Relaxed structures from a DFT study of the I2 stacking fault on (0001) in a random wurtzite Al0.917B0.083N alloy

They can include metastable forms and reference structures, such as a clean host or a free molecule. Learned potentials proposed many of the starting structures, and made any amorphous part.

The alloy (Al66B6N72), relaxed in r2SCAN:
144
Lattice="9.1894 -5.3055 0 0 10.611 0 -1.5316 -0.8843 14.8122" pbc="T T T"
Al 7.614 2.659 0.249
B 4.603 -2.674 0.297
Al 7.623 -2.639 0.285
Al 3.077 -0.065 0.286
Al -0.006 0.014 0.275
Al 6.101 -0.029 0.252
Al 4.572 2.646 0.278
Al 1.572 2.675 0.319
Al 0.002 5.321 0.301
Al 6.086 5.351 0.278
Al 1.578 7.967 0.281
Al 3.109 5.309 0.352
N 4.601 -2.697 1.995
N 6.095 0.04 2.145
N 6.132 5.317 2.129
N 7.694 -2.653 2.171
N 0.011 0.028 2.167
N 3.06 -0.012 2.168
N 7.593 2.677 2.158
N 1.703 2.753 2.24
N 4.443 2.756 2.233
N -0.01 5.311 2.189
N 1.535 7.924 2.167
N 3.085 5.123 2.27
Al 3.092 -1.801 2.724
Al 6.117 -1.772 2.717
Al 7.631 -4.433 2.781
Al 1.559 0.917 2.777
Al 4.553 0.934 2.775
Al 7.638 0.906 2.77
Al 0.043 3.542 2.794
B 3.067 3.541 2.788
Al 6.071 3.606 2.812
Al 1.554 6.137 2.792
Al 4.628 6.147 2.785
Al -0.008 8.845 2.76
N 3.059 3.53 4.434
N 3.103 -1.808 4.614
N 6.134 -1.776 4.615
N 1.485 0.865 4.648
N 4.595 0.916 4.65
N 7.645 0.927 4.647
N 0.004 8.852 4.64
N 7.484 -4.522 4.667
N -0.038 3.499 4.674
N 6.14 3.761 4.728
N 4.793 6.101 4.712
N 1.562 6.175 4.665
Al 4.639 -2.691 5.243
Al -0.088 0.007 5.249
Al 3.048 -0.01 5.22
Al 6.125 -0.003 5.225
Al 1.549 2.65 5.195
Al 4.6 2.726 5.185
Al -0.01 5.299 5.238
Al 3.134 5.271 5.183
Al 1.537 7.961 5.234
Al 7.613 -2.74 5.273
Al 7.647 2.712 5.256
B 6.2 5.341 5.262
N 6.308 5.396 6.99
N 4.594 -2.646 7.107
N 3.007 0.006 7.098
N 6.135 -0.039 7.102
N -0.177 0.108 7.131
N 1.554 2.643 7.09
N 4.604 2.682 7.063
N 7.671 2.657 7.132
N -0.012 5.274 7.111
N 3.099 5.291 7.076
N 1.497 7.997 7.12
N 7.663 -2.871 7.186
Al 6.148 3.597 7.647
Al 4.679 6.18 7.632
B 7.715 -4.451 7.668
Al 3.06 -1.761 7.707
Al 6.148 -1.822 7.721
Al 1.448 0.876 7.725
Al 4.579 0.886 7.654
Al 7.653 0.88 7.713
Al -0.004 3.483 7.689
Al 3.073 3.529 7.71
Al 1.538 6.192 7.676
Al -0.039 8.93 7.737
N 7.803 -4.523 9.427
N 4.552 0.871 9.519
N 6.097 3.536 9.543
N 4.638 6.172 9.522
N 3.078 -1.762 9.579
N 6.149 -1.771 9.59
N 1.369 0.772 9.636
N 7.65 0.911 9.596
N 0.008 3.545 9.561
N 3.047 3.496 9.586
N 1.532 6.222 9.561
N 0.003 9.047 9.63
Al 4.607 -2.67 10.15
Al 7.694 -2.713 10.103
B 0.012 -0.006 10.124
Al 7.66 2.715 10.147
Al 3.079 5.299 10.142
Al 6.189 5.302 10.119
Al 3.05 -0.005 10.202
Al 6.08 0.024 10.187
Al 1.49 2.607 10.169
Al 4.589 2.602 10.181
Al 0.003 5.318 10.173
Al 1.525 8.013 10.161
N 0 0.024 11.795
N 4.6 -2.666 12.02
N 7.647 -2.63 11.996
N 1.517 2.644 12.033
N 7.647 2.671 12.013
N 3.076 5.266 12.021
N 6.112 5.295 12.021
N 1.553 7.984 12.034
N 3.229 0.066 12.114
N 5.944 0.105 12.095
N 4.586 2.436 12.089
N -0.008 5.337 12.064
Al -0.007 8.876 12.549
Al 7.671 -4.414 12.572
Al 6.1 -1.729 12.604
Al 1.557 0.868 12.571
B 4.578 0.871 12.646
Al 7.602 0.911 12.622
Al -0.003 3.55 12.628
Al 3.073 3.473 12.618
Al 6.093 3.497 12.61
Al 4.571 6.198 12.645
Al 3.102 -1.78 12.666
Al 1.574 6.206 12.666
N 4.562 0.86 14.332
N 7.666 -4.397 14.484
N 6.133 -1.757 14.49
N 1.524 0.832 14.472
N 7.666 0.907 14.508
N 3.06 3.525 14.494
N 0.025 3.572 14.519
N 6.096 3.57 14.487
N -0.01 8.854 14.454
N 3.065 -1.981 14.575
N 1.708 6.264 14.594
N 4.434 6.29 14.558

The alloy (Al66B6N72), relaxed in r2SCAN:
144
Lattice="9.1894 -5.3055 0 0 10.611 0 0 1.7685 14.811" pbc="T T T"
B 6.132 -0.027 0.234
Al 4.618 2.576 0.23
Al 7.633 -2.609 0.255
Al 3.112 -0.004 0.285
Al 9.141 0.021 0.305
Al 7.596 2.596 0.257
Al 1.533 2.664 0.276
Al 3.098 5.338 0.336
Al 9.166 5.325 0.286
Al 1.525 7.982 0.279
Al 6.088 5.32 0.351
Al 4.644 7.963 0.351
N 6.135 -0.025 1.963
N 7.672 -2.642 2.112
N 4.599 2.633 2.132
N 3.068 -0.042 2.167
N 1.549 2.675 2.168
N 7.612 2.668 2.154
N 0.03 5.304 2.186
N 9.141 5.338 2.186
N 1.517 7.966 2.174
N 3.234 5.411 2.253
N 5.968 5.421 2.276
N 4.618 7.78 2.27
Al 4.626 0.852 2.71
Al 7.643 0.873 2.728
Al 6.164 -1.803 2.766
Al 9.169 -1.783 2.781
Al 1.536 0.886 2.774
Al 3.099 3.567 2.766
Al 6.081 3.58 2.774
Al 9.161 3.552 2.765
Al 1.571 6.198 2.796
B 4.6 6.197 2.808
Al 7.61 6.266 2.823
Al 3.083 8.786 2.791
N 4.587 6.19 4.445
N 4.637 0.845 4.605
N 1.543 0.895 4.649
N 7.664 0.873 4.622
N 3.021 3.517 4.641
N 6.123 3.567 4.649
N 9.175 3.576 4.645
N 6.325 -1.855 4.701
N 9.019 -1.872 4.666
N 1.492 6.155 4.676
N 7.675 6.417 4.733
N 3.091 8.827 4.665
Al 3.073 0.002 5.235
Al 6.168 -0.041 5.243
Al 4.58 2.64 5.221
Al 7.655 2.648 5.224
Al 1.448 2.661 5.25
Al 3.08 5.304 5.194
Al 6.13 5.38 5.18
Al 4.667 7.929 5.184
Al 1.52 7.953 5.242
B 7.735 -2.618 5.261
Al 9.144 -0.089 5.271
Al 9.182 5.364 5.254
N 7.84 -2.563 6.992
N 3.031 0.038 7.122
N 6.123 0.004 7.105
N 7.667 2.612 7.101
N 4.539 2.657 7.099
N 1.356 2.761 7.132
N 3.086 5.296 7.091
N 6.136 5.334 7.058
N 1.52 7.928 7.116
N 4.631 7.945 7.08
N 0.016 10.615 7.129
N 0.005 5.085 7.183
Al 6.211 -1.779 7.635
Al 7.68 6.244 7.644
Al 7.679 0.828 7.716
Al 4.593 0.891 7.708
Al 1.494 0.971 7.738
B 0.058 3.509 7.667
Al 2.98 3.531 7.725
Al 6.112 3.541 7.651
Al 9.183 3.535 7.711
Al 1.525 6.132 7.688
Al 4.608 6.179 7.711
Al 3.071 8.847 7.683
N 0.147 3.437 9.429
N 6.171 -1.79 9.525
N 6.087 3.528 9.514
N 7.628 6.176 9.54
N 4.613 0.893 9.579
N 7.677 0.879 9.585
N 1.536 1.088 9.634
N 2.901 3.428 9.634
N 9.177 3.567 9.592
N 4.583 6.145 9.591
N 1.533 6.193 9.56
N 3.064 8.88 9.572
Al 7.726 -2.671 10.105
B 1.543 2.649 10.123
Al 0.027 5.248 10.114
Al 4.61 7.947 10.143
Al 6.138 -0.02 10.152
Al 3.065 0.065 10.175
Al 4.584 2.655 10.187
Al 7.611 2.672 10.177
Al 6.124 5.248 10.201
Al 3.02 5.264 10.17
Al 1.526 7.968 10.158
Al 0.003 10.673 10.155
N 1.532 2.683 11.786
N 7.659 -2.696 11.994
N 6.128 -0.025 12.024
N 9.151 0.033 12.02
N 3.041 5.311 12.034
N 9.186 5.324 12.027
N 4.604 7.915 12.023
N 1.504 7.985 12.036
N 3.11 0.054 12.06
N 4.765 2.739 12.088
N 7.472 2.75 12.081
N 6.121 5.072 12.128
Al 6.133 -1.795 12.61
Al 1.532 0.931 12.559
Al 7.594 0.94 12.635
Al 0.004 3.538 12.553
Al 3.085 3.532 12.554
Al 9.128 3.559 12.616
Al 4.605 6.125 12.635
Al 7.625 6.137 12.642
Al 1.516 6.21 12.631
Al 3.077 8.859 12.622
Al 4.675 0.933 12.675
B 6.12 3.466 12.65
N 9.183 -1.743 14.447
N 6.117 3.339 14.384
N 3.042 3.516 14.448
N 6.129 -1.781 14.492
N 1.541 0.923 14.467
N 7.494 0.989 14.544
N 9.177 3.552 14.497
N 1.522 6.225 14.529
N 4.595 6.157 14.517
N 7.616 6.177 14.534
N 3.09 8.884 14.513
N 4.777 0.956 14.589

The alloy (Al66B6N72), relaxed in r2SCAN:
144
Lattice="9.1894 -5.3055 0 0 10.611 0 1.5316 -0.8843 14.812" pbc="T T T"
Al 6.144 -0.037 0.248
Al 9.146 -5.257 0.256
Al 4.648 -2.651 0.3
B 7.662 -2.674 0.282
Al 3.054 0.013 0.278
Al 9.155 -0.047 0.309
Al 1.482 2.665 0.288
Al 4.631 2.661 0.268
Al 7.596 2.659 0.294
Al 3.062 5.32 0.296
Al 1.505 7.99 0.28
Al 6.165 5.307 0.358
N 7.67 -2.697 1.987
N 9.194 -5.297 2.113
N 6.13 0.008 2.14
N 3.074 0.026 2.17
N 9.159 0.022 2.189
N 1.563 2.647 2.173
N 4.768 2.745 2.207
N 7.486 2.761 2.236
N 3.055 5.311 2.187
N 4.605 7.922 2.181
N 1.484 7.995 2.182
N 6.145 5.123 2.272
Al 6.163 -1.789 2.711
Al 9.182 -1.784 2.736
Al 3.068 -1.762 2.776
Al 1.503 0.868 2.778
Al 4.623 0.92 2.766
Al 7.618 0.937 2.78
Al 3.109 3.537 2.781
B 6.13 3.538 2.784
Al 9.132 3.607 2.809
Al 4.618 6.136 2.798
Al 7.691 6.146 2.778
Al 1.517 6.212 2.778
N 6.118 3.529 4.431
N 6.171 -1.801 4.606
N 9.199 -1.783 4.626
N 4.552 0.866 4.64
N 7.856 -4.511 4.707
N 3.075 -1.757 4.651
N 1.358 0.78 4.664
N 7.657 0.918 4.653
N 3.029 3.497 4.666
N 9.201 3.76 4.725
N 1.524 6.231 4.653
N 4.627 6.176 4.67
Al 7.701 -2.693 5.244
Al 4.607 -2.648 5.237
Al 2.979 0.009 5.247
Al 6.112 -0.008 5.223
Al 9.19 -0.005 5.221
Al 4.613 2.65 5.195
Al 7.66 2.728 5.185
Al 3.056 5.297 5.239
Al 6.198 5.27 5.182
B 9.264 -5.271 5.259
Al 1.491 2.562 5.271
Al 1.523 8.018 5.254
N 9.373 -5.216 6.989
N 4.563 -2.614 7.127
N 7.655 -2.649 7.106
N 6.07 0.007 7.102
N 9.198 -0.042 7.098
N 2.889 0.109 7.128
N 4.62 2.644 7.09
N 7.666 2.682 7.063
N 3.053 5.273 7.114
N 6.164 5.291 7.076
N 1.546 7.962 7.13
N 1.538 2.433 7.184
Al 7.743 -4.433 7.633
Al 9.212 3.593 7.643
Al 6.126 -1.761 7.711
Al 9.21 -1.825 7.717
Al 3.023 -1.679 7.736
B 1.591 0.854 7.665
Al 4.511 0.879 7.726
Al 7.647 0.886 7.655
Al 3.06 3.481 7.688
Al 6.139 3.531 7.714
Al 1.523 6.184 7.709
Al 4.605 6.19 7.681
N 1.681 0.781 9.422
N 7.707 -4.441 9.522
N 7.624 0.871 9.52
N 9.164 3.528 9.536
N 6.144 -1.757 9.584
N 9.21 -1.779 9.586
N 3.06 -1.558 9.632
N 4.428 0.78 9.636
N 3.069 3.541 9.557
N 6.115 3.503 9.593
N 1.515 6.212 9.591
N 4.598 6.22 9.571
Al 9.261 -5.319 10.107
B 3.064 0.006 10.119
Al 1.565 2.588 10.099
Al 1.532 8.012 10.149
Al 7.671 -2.675 10.157
Al 4.586 -2.591 10.154
Al 6.111 0.009 10.191
Al 9.142 0.007 10.199
Al 4.556 2.616 10.171
Al 7.657 2.601 10.184
Al 3.055 5.314 10.16
Al 6.153 5.305 10.159
N 3.054 0.043 11.815
N 7.654 -2.68 12.032
N 4.611 -2.612 12.022
N 1.514 2.666 11.988
N 4.589 2.671 12.034
N 3.029 5.327 12.04
N 9.196 5.265 11.994
N 1.525 7.956 12.017
N 6.288 0.099 12.09
N 9.003 0.063 12.119
N 7.657 2.434 12.092
N 6.163 5.29 12.052
Al 3.052 -1.724 12.541
Al 9.16 -1.788 12.649
Al 6.16 -1.73 12.62
Al 1.511 0.9 12.592
Al 4.619 0.896 12.572
B 7.65 0.864 12.648
Al 3.049 3.548 12.616
Al 6.154 3.491 12.63
Al 9.164 3.48 12.615
Al 1.46 6.198 12.637
Al 4.6 6.208 12.615
Al 7.707 -4.43 12.667
N 7.655 0.851 14.317
N 3.035 -1.714 14.444
N 10.564 -4.323 14.523
N 6.12 -1.772 14.499
N 4.568 0.902 14.481
N 10.676 0.868 14.535
N 9.176 3.53 14.49
N 3.055 3.55 14.503
N 6.15 3.569 14.515
N 4.609 6.215 14.506
N 7.837 -4.354 14.595
N 9.187 -1.98 14.565

The alloy (Al66B6N72), relaxed in r2SCAN:
144
Lattice="9.1894 -5.3055 0 0 10.611 0 0 -1.7685 14.8104" pbc="T T T"
Al 4.633 0.898 0.246
Al 7.605 0.863 0.231
Al 7.629 -4.375 0.268
Al 3.122 -1.756 0.257
Al 9.139 -1.786 0.267
B 6.132 -1.746 0.301
Al 1.521 0.875 0.283
Al 3.084 3.505 0.299
Al 6.086 3.504 0.271
Al 9.185 3.536 0.257
Al 1.537 6.183 0.274
Al 4.622 6.238 0.292
N 6.128 -1.73 1.964
N 7.627 -4.438 2.148
N 3.083 -1.731 2.143
N 7.652 0.918 2.141
N 9.169 3.523 2.142
N 1.496 0.872 2.173
N 4.592 1.085 2.175
N 3.221 3.423 2.218
N 5.955 3.419 2.2
N 0.024 3.537 2.153
N 1.575 6.169 2.163
N 4.63 6.176 2.186
Al 4.627 -2.637 2.71
Al 7.644 -2.642 2.713
Al 6.104 0.047 2.702
B 4.589 2.641 2.738
Al 0.005 5.322 2.747
Al 9.141 -5.33 2.775
Al 3.073 0.053 2.753
Al 1.562 2.638 2.779
Al 7.614 2.682 2.793
Al 6.134 5.231 2.802
Al 3.115 5.252 2.773
Al 1.548 7.965 2.753
N 4.589 2.643 4.42
N 4.633 -2.666 4.609
N 7.662 -2.651 4.614
N 3.017 -0.008 4.636
N 6.125 0.02 4.601
N 9.183 0.045 4.637
N 1.545 7.975 4.64
N 9.014 -5.405 4.667
N 1.49 2.622 4.67
N 7.675 2.861 4.719
N 6.319 5.195 4.729
N 3.101 5.289 4.66
Al 6.165 -3.577 5.235
Al 4.578 -0.88 5.225
Al 7.658 -0.88 5.224
Al 3.078 1.773 5.203
Al 6.129 1.833 5.178
Al 1.525 4.419 5.249
Al 4.661 4.373 5.209
Al 3.075 7.081 5.239
Al 9.141 -3.622 5.277
Al 1.445 -0.871 5.256
Al 9.187 1.828 5.26
B 7.728 4.449 5.253
N 7.844 4.507 6.997
N 6.123 -3.531 7.102
N 4.54 -0.87 7.102
N 7.664 -0.919 7.1
N 1.356 -0.776 7.137
N 3.084 1.761 7.097
N 6.134 1.793 7.059
N 1.519 4.391 7.123
N 4.626 4.404 7.093
N 0.017 7.077 7.135
N 3.03 7.112 7.125
N 0.003 1.548 7.186
Al 7.681 2.709 7.647
Al 6.213 5.294 7.63
Al 7.678 -2.705 7.714
Al 4.592 -2.641 7.703
B 0.052 -0.033 7.667
Al 2.979 -0.005 7.731
Al 6.113 0.003 7.665
Al 9.181 -0.002 7.718
Al 1.523 2.595 7.694
Al 4.606 2.641 7.719
Al 3.07 5.31 7.692
Al 1.494 8.045 7.744
N 0.146 -0.104 9.438
N 6.09 -0.01 9.528
N 7.632 2.646 9.544
N 6.173 5.287 9.518
N 7.681 -2.655 9.581
N 4.609 -2.638 9.574
N 2.901 -0.108 9.64
N 9.175 0.028 9.602
N 4.581 2.615 9.596
N 1.533 2.653 9.565
N 3.064 5.342 9.581
N 1.535 8.161 9.639
Al 6.138 -3.552 10.134
B 1.541 -0.888 10.129
Al 0.025 1.707 10.115
Al 7.72 4.411 10.119
Al 4.582 -0.882 10.202
Al 7.611 -0.871 10.199
Al 3.021 1.726 10.174
Al 6.125 1.721 10.19
Al 1.525 4.426 10.164
Al 4.619 4.419 10.154
Al 0.003 7.135 10.16
Al 3.065 7.14 10.175
N 1.534 -0.858 11.794
N 6.124 -3.55 11.988
N 9.152 -3.52 12.019
N 3.049 1.772 12.038
N 9.184 1.781 12.035
N 1.502 4.432 12.042
N 4.621 4.399 12.041
N 7.642 4.394 12.019
N 4.763 -0.796 12.108
N 7.474 -0.8 12.113
N 6.122 1.561 12.096
N 3.109 7.12 12.057
Al 7.587 -2.644 12.648
Al 0.007 -0.011 12.567
Al 3.088 -0.006 12.568
Al 9.128 0.01 12.621
Al 1.514 2.65 12.631
Al 4.607 2.604 12.628
Al 7.624 2.606 12.636
Al 3.07 5.313 12.62
Al 1.537 7.997 12.561
Al 4.681 -2.624 12.671
B 6.118 0.001 12.658
Al 6.133 5.339 12.651
N 6.12 0.011 14.298
N 0.005 -0.017 14.453
N 3.057 -0.039 14.457
N 9.17 -0.026 14.493
N 1.516 2.628 14.516
N 4.591 2.683 14.501
N 7.619 2.669 14.517
N 3.069 5.311 14.496
N 1.555 7.966 14.455
N 6.125 -5.093 14.558
N 4.784 -2.72 14.578
N 7.486 -2.749 14.557

The alloy (Al66B6N72), relaxed in r2SCAN:
144
Lattice="9.1894 -5.3055 0 0 10.611 0 1.5316 0.8843 14.8114" pbc="T T T"
Al 4.639 0.866 0.2
Al 7.604 0.87 0.217
Al 3.137 -1.777 0.263
B 6.138 -1.77 0.291
Al 9.108 -1.79 0.267
Al 1.526 0.873 0.276
Al 3.031 3.524 0.263
Al 6.117 3.563 0.266
Al 9.2 3.559 0.273
Al 1.528 6.187 0.275
Al 4.645 6.21 0.318
Al 7.607 6.218 0.319
N 6.148 -1.777 1.98
N 9.144 -1.781 2.148
N 4.617 0.928 2.099
N 7.644 0.939 2.116
N 1.501 0.875 2.153
N 3.02 3.52 2.162
N 9.202 3.578 2.176
N 6.113 3.719 2.199
N 4.759 6.08 2.228
N 7.48 6.093 2.231
N 1.563 6.196 2.163
N 3.107 8.832 2.15
Al 3.079 0.015 2.739
Al 6.134 -0.013 2.684
Al 9.184 0.014 2.744
Al 4.595 2.698 2.749
Al 4.661 7.922 2.72
Al 7.635 -2.7 2.77
Al 1.473 2.636 2.775
Al 7.639 2.722 2.753
Al 3.101 5.286 2.777
B 6.115 5.301 2.754
Al 9.138 5.348 2.814
Al 1.551 7.98 2.761
N 6.121 5.291 4.428
N 3.075 0.017 4.629
N 6.153 -0.039 4.59
N 9.205 0 4.638
N 4.546 2.633 4.634
N 7.662 2.684 4.641
N 4.646 7.949 4.62
N 1.536 8.002 4.647
N 7.834 -2.748 4.711
N 1.353 2.555 4.668
N 3.029 5.267 4.669
N 9.204 5.521 4.734
Al 4.601 -0.883 5.233
Al 7.695 -0.923 5.234
Al 6.11 1.759 5.218
Al 9.198 1.775 5.238
Al 4.613 4.415 5.205
Al 7.66 4.492 5.199
Al 6.192 7.029 5.197
Al 3.072 7.069 5.236
B 9.26 -3.507 5.252
Al 2.974 1.779 5.255
Al 1.49 4.334 5.287
Al 1.531 9.789 5.262
N 9.372 -3.447 6.993
N 7.653 -0.876 7.102
N 4.56 -0.85 7.12
N 9.201 1.736 7.11
N 6.072 1.776 7.098
N 2.889 1.876 7.137
N 4.618 4.41 7.099
N 7.666 4.45 7.074
N 3.06 7.044 7.114
N 6.156 7.058 7.085
N 1.551 9.733 7.136
N 1.539 4.201 7.193
Al 7.742 -2.664 7.625
Al 9.215 5.365 7.648
Al 9.211 -0.053 7.715
Al 6.122 0.009 7.704
Al 3.028 0.087 7.744
B 1.589 2.622 7.673
Al 4.513 2.644 7.732
Al 7.644 2.654 7.664
Al 3.059 5.249 7.695
Al 6.136 5.297 7.721
Al 1.53 7.957 7.716
Al 4.604 7.962 7.692
N 1.678 2.548 9.432
N 7.703 -2.674 9.512
N 7.62 2.641 9.53
N 9.166 5.299 9.544
N 6.14 0.013 9.576
N 9.213 -0.003 9.582
N 3.071 0.203 9.639
N 4.434 2.543 9.643
N 3.064 5.307 9.567
N 6.111 5.268 9.598
N 1.52 7.986 9.6
N 4.597 7.992 9.579
Al 9.253 -3.546 10.114
Al 7.671 -0.904 10.129
B 3.074 1.762 10.13
Al 1.556 4.356 10.113
Al 4.597 -0.824 10.177
Al 6.115 1.769 10.206
Al 9.145 1.783 10.2
Al 4.552 4.379 10.175
Al 7.657 4.375 10.187
Al 3.059 7.081 10.166
Al 6.152 7.071 10.156
Al 1.538 9.788 10.157
N 3.063 1.792 11.799
N 9.175 -3.563 12.009
N 7.658 -0.906 11.982
N 1.488 4.429 12.016
N 4.575 4.427 12.04
N 6.156 7.047 12.042
N 3.035 7.089 12.044
N 1.533 9.741 12.028
N 4.642 -0.85 12.058
N 6.296 1.854 12.116
N 9.008 1.856 12.119
N 7.657 4.217 12.095
Al 3.075 0.033 12.563
Al 9.115 0.008 12.642
Al 1.531 2.635 12.581
Al 4.617 2.647 12.565
Al 3.031 5.306 12.619
Al 6.137 5.253 12.628
Al 9.167 5.265 12.625
Al 1.474 7.977 12.626
Al 4.609 7.956 12.633
Al 7.669 -2.626 12.654
Al 6.214 0.013 12.661
B 7.654 2.667 12.662
N 7.653 2.688 14.311
N 9.003 -0.096 14.548
N 3.107 0.002 14.458
N 1.517 2.624 14.48
N 4.587 2.618 14.451
N 3.003 5.293 14.495
N 6.111 5.324 14.501
N 9.179 5.338 14.496
N 4.616 7.939 14.516
N 1.513 7.955 14.5
N 7.661 -2.455 14.561
N 6.322 -0.099 14.559

The alloy (Al66B6N72), relaxed in r2SCAN:
144
Lattice="9.1894 -5.3055 0 0 10.611 0 -1.5316 0.8843 14.8116" pbc="T T T"
Al 7.614 0.847 0.219
Al 4.641 0.871 0.207
Al 6.131 3.532 0.235
Al 7.634 -4.385 0.265
Al 3.132 -1.771 0.277
B 6.108 -1.778 0.299
Al 9.111 -1.794 0.275
Al 1.543 0.897 0.273
Al 3.047 3.577 0.296
Al 1.549 6.164 0.317
Al 4.572 6.214 0.324
Al 0.029 8.847 0.258
N 6.096 -1.792 1.958
N 4.605 0.938 2.109
N 7.677 0.888 2.118
N 6.135 3.553 2.148
N 7.629 6.171 2.145
N 0.052 8.826 2.15
N 3.099 -1.77 2.178
N 1.548 0.921 2.154
N -0.045 3.52 2.168
N 3.046 3.732 2.216
N 1.689 6.084 2.233
N 4.421 6.089 2.232
Al 7.588 -2.67 2.727
Al 3.086 0.017 2.747
Al 6.13 -0.016 2.688
Al 7.675 2.662 2.742
Al 0.008 0.006 2.755
Al 1.527 2.706 2.767
Al 4.574 2.719 2.751
Al 0.026 5.291 2.766
B 3.052 5.303 2.763
Al 6.078 5.329 2.798
Al 1.589 7.914 2.774
Al 4.617 7.906 2.763
N 3.058 5.301 4.433
N 7.47 -2.747 4.635
N 0.006 0.014 4.641
N 3.092 -0.013 4.636
N 6.141 -0.017 4.596
N 1.479 2.644 4.647
N 4.596 2.687 4.638
N 7.657 2.69 4.633
N 4.798 -2.748 4.7
N -0.041 5.275 4.66
N 6.141 5.514 4.722
N 1.571 7.948 4.66
B 6.193 -3.504 5.232
Al 4.636 -0.92 5.234
Al -0.099 1.783 5.246
Al 3.043 1.778 5.239
Al 6.13 1.763 5.216
Al 1.545 4.428 5.205
Al 4.597 4.495 5.198
Al 3.137 7.037 5.198
Al -0.002 7.07 5.246
Al 7.614 -0.973 5.27
Al 1.536 -0.876 5.251
Al 7.651 4.476 5.261
N 6.313 -3.447 6.992
N 4.593 -0.877 7.1
N 1.495 -0.845 7.133
N 6.135 1.729 7.095
N 3.007 1.786 7.113
N -0.181 1.878 7.13
N 1.552 4.417 7.098
N 7.673 4.424 7.135
N 4.604 4.451 7.074
N -0.01 7.043 7.12
N 3.1 7.062 7.084
N 7.662 -1.105 7.181
Al 4.684 -2.662 7.629
B 7.708 -2.685 7.66
Al 6.148 -0.054 7.713
Al 3.061 0.013 7.705
Al -0.04 0.09 7.743
Al 1.443 2.65 7.731
Al 7.649 2.649 7.715
Al 4.584 2.656 7.666
Al -0.01 5.249 7.694
Al 3.074 5.3 7.72
Al 6.152 5.366 7.651
Al 1.54 7.962 7.689
N 7.804 -2.756 9.438
N 4.64 -2.674 9.516
N 4.561 2.64 9.533
N 6.105 5.3 9.549
N 3.079 0.014 9.577
N 6.148 -0.003 9.58
N 0.005 0.206 9.638
N 1.369 2.545 9.641
N 7.643 2.679 9.597
N -0.001 5.305 9.563
N 3.049 5.268 9.597
N 1.533 7.991 9.576
Al 6.189 -3.545 10.12
Al 4.607 -0.904 10.134
Al 7.682 -0.948 10.112
B 0.012 1.766 10.13
Al 1.533 -0.822 10.17
Al 3.05 1.771 10.205
Al 6.083 1.78 10.204
Al 1.488 4.381 10.175
Al 4.595 4.374 10.189
Al 7.666 4.479 10.161
Al -0.007 7.079 10.16
Al 3.086 7.072 10.155
N 0.008 1.796 11.801
N 4.591 -0.91 11.988
N 7.614 -0.872 12.012
N 1.576 -0.847 12.049
N 1.513 4.432 12.039
N 7.666 4.428 12.035
N 3.083 7.049 12.04
N 6.109 7.049 12.018
N -0.032 7.084 12.035
N 5.948 1.85 12.122
N 3.23 1.854 12.118
N 4.595 4.214 12.097
Al 7.665 -2.664 12.567
Al 0.016 0.039 12.564
Al 6.051 -0.001 12.647
Al 1.56 2.66 12.579
Al 7.607 2.66 12.636
Al -0.032 5.306 12.622
Al 3.076 5.256 12.627
Al 6.108 5.26 12.621
Al 1.531 7.962 12.622
Al 4.591 -2.632 12.662
Al 3.144 0.013 12.661
B 4.595 2.653 12.662
N 4.601 2.666 14.301
N 7.665 -2.67 14.454
N 0.053 0.02 14.462
N 7.657 2.623 14.517
N 1.541 2.658 14.475
N -0.058 5.291 14.5
N 3.067 5.332 14.499
N 6.13 5.326 14.49
N 1.52 7.957 14.497
N 4.568 -2.474 14.58
N 3.246 -0.095 14.558
N 5.935 -0.115 14.553
